Relaxed structures from a DFT study of the aqueous cleavage of the Si-N bond of Si(OH)3-NH2 (a cluster model of silicon nitride) by HF2⁻ with NH4⁺; 3 further explicit waters, its parts already together

They can include metastable forms and fragments. Learned potentials proposed many of the starting structures.

The reactants' complex (2 F, 16 H, 2 N, 6 O and 1 Si atoms, singlet), relaxed in B3LYP-D4 in a continuum of water:
27
pbc="F F F"
O 1.426 -1.732 -1.78
Si 0.53 -0.429 -1.471
O 1.283 0.658 -0.543
O -0.07 0.139 -2.859
N -0.889 -0.998 -0.472
F 0.032 2.827 -0.276
F 0.135 -2.222 1.669
N 0.037 0.121 2.86
O 2.186 -3.069 0.37
O -1.694 1.38 0.981
O -0.849 2.674 -2.707
H 1.766 -2.284 -1.012
H 0.838 1.56 -0.399
H -0.373 1.095 -2.887
H -1.408 -0.195 -0.06
H -0.559 -1.573 0.356
H -0.642 0.662 2.28
H 0.949 0.59 2.84
H 0.125 -0.858 2.451
H -0.292 0.076 3.829
H -1.56 -1.565 -1.003
H 1.409 -2.815 0.95
H 2.133 -4.031 0.269
H -1.112 2.047 0.518
H -2.537 1.821 1.159
H -0.518 2.852 -1.781
H -0.345 3.269 -3.282

The products' complex (2 F, 16 H, 2 N, 6 O and 1 Si atoms, singlet), relaxed in B3LYP-D4 in a continuum of water:
27
pbc="F F F"
O -0.516 -1.706 0.615
Si 0.981 -2.202 0.679
O 2 -1.62 -0.46
O 1.218 -3.832 0.57
N -1.503 -0.948 -1.764
F 1.622 -1.773 2.126
F -0.44 1.465 -2.146
N -1.027 0.742 1.671
O 1.664 1.757 1.661
O 1.776 1.019 -0.982
O -2.165 2.329 -0.419
H -1.127 -1.289 -0.821
H 1.933 -0.654 -0.679
H 0.602 -4.401 1.053
H -1.092 0.001 -1.98
H -2.524 -0.879 -1.728
H 0.915 1.225 -1.468
H -1.556 0.719 2.546
H -1.525 1.33 0.968
H -0.888 -0.242 1.29
H -0.085 1.154 1.834
H 2.256 1.154 2.135
H 1.769 1.519 0.707
H -1.247 -1.613 -2.5
H 2.488 1.391 -1.522
H -1.491 2.075 -1.111
H -2.041 3.279 -0.274

An intermediate (2 F, 16 H, 2 N, 6 O and 1 Si atoms, singlet), relaxed in B3LYP-D4 in a continuum of water:
27
pbc="F F F"
O -0.266 -1.19 -0.995
Si -1.133 0.219 -1.209
O -1.056 1.366 -0.003
O -2.261 0.331 -2.438
N -2.583 -0.619 -0.176
F 0.082 0.958 -2.154
F 2.605 0.812 0.815
N 0.463 0.089 2.177
O -0.22 -2.586 1.359
O 1.209 2.903 0.147
O 2.432 -0.989 -1.033
H 0.711 -1.11 -1.151
H -0.295 1.995 -0.068
H -1.918 0.739 -3.246
H -3.394 0 -0.09
H -2.295 -0.862 0.777
H -0.282 0.605 1.68
H 1.383 0.345 1.712
H 0.283 -0.929 2.067
H 0.472 0.343 3.168
H -2.918 -1.484 -0.612
H 0.498 -3.236 1.329
H -0.251 -2.193 0.453
H 1.813 2.138 0.364
H 1.54 3.262 -0.689
H 2.547 -0.271 -0.344
H 2.835 -0.637 -1.84
